Relaxed crystal structures

NiV2O6 (P-1), relaxed in r2SCAN:
{"group": "P-1", "cell": {"a": 4.773, "b": 7.112, "c": 8.747, "alpha": 102.1, "beta": 90.13, "gamma": 94.74}, "sites": [["Ni", "1a", 0, 0, 0], ["Ni", "2i", 0.0051, 0.0117, 0.6667], ["V", "2i", 0.1153, 0.5828, 0.7633], ["V", "2i", 0.4533, 0.7164, 0.1075], ["V", "2i", 0.4538, 0.7153, 0.4684], ["O", "2i", 0.1096, 0.8252, 0.8015], ["O", "2i", 0.1702, 0.8506, 0.1404], ["O", "2i", 0.1673, 0.8476, 0.4811], ["O", "2i", 0.2125, 0.5277, 0.2544], ["O", "2i", 0.2924, 0.5228, 0.5851], ["O", "2i", 0.2924, 0.5257, 0.9225], ["O", "2i", 0.3439, 0.1652, 0.39], ["O", "2i", 0.3428, 0.1634, 0.9922], ["O", "2i", 0.362, 0.207, 0.6995]]}

In3GaO6 (R-3), no spin, relaxed in r2SCAN:
{"group": "R-3", "cell": {"a": 8.94, "c": 10.576}, "sites": [["In", "18f", 0.0425, 0.2667, 0.2066], ["Ga", "3a", 0, 0, 0], ["Ga", "3b", 0, 0, 0.5], ["O", "18f", 0.0242, 0.2036, 0.4026], ["O", "18f", 0.0267, 0.185, 0.883]]}

Gd2Te4O11 (C2/c), relaxed in r2SCAN:
{"group": "C2/c", "cell": {"a": 12.508, "b": 5.176, "c": 16.238, "beta": 105.54}, "sites": [["Gd", "8f", 0.1184, 0.2477, 0.0369], ["Te", "8f", 0.1202, 0.2223, 0.6993], ["Te", "8f", 0.1298, 0.2196, 0.3738], ["O", "4e", 0, 0.6515, 0.25], ["O", "8f", 0.0244, 0.0854, 0.5976], ["O", "8f", 0.0716, 0.3866, 0.4546], ["O", "8f", 0.1462, 0.4462, 0.1683], ["O", "8f", 0.2076, 0.0428, 0.9453], ["O", "8f", 0.2472, 0.0658, 0.6267]]}

MgV2O6 (P-1), relaxed in r2SCAN:
{"group": "P-1", "cell": {"a": 4.822, "b": 7.197, "c": 8.928, "alpha": 102.31, "beta": 90.47, "gamma": 93.11}, "sites": [["Mg", "1a", 0, 0, 0], ["Mg", "2i", 0.0212, 0.0218, 0.6692], ["V", "2i", 0.1263, 0.5858, 0.7631], ["V", "2i", 0.455, 0.7126, 0.1065], ["V", "2i", 0.4588, 0.7133, 0.4705], ["O", "2i", 0.1079, 0.8235, 0.8009], ["O", "2i", 0.1725, 0.8435, 0.1402], ["O", "2i", 0.1767, 0.8457, 0.4804], ["O", "2i", 0.1903, 0.5192, 0.2536], ["O", "2i", 0.3034, 0.529, 0.5862], ["O", "2i", 0.3037, 0.5304, 0.9227], ["O", "2i", 0.3377, 0.1663, 0.3966], ["O", "2i", 0.3451, 0.1656, 0.9848], ["O", "2i", 0.3694, 0.2241, 0.7018]]}
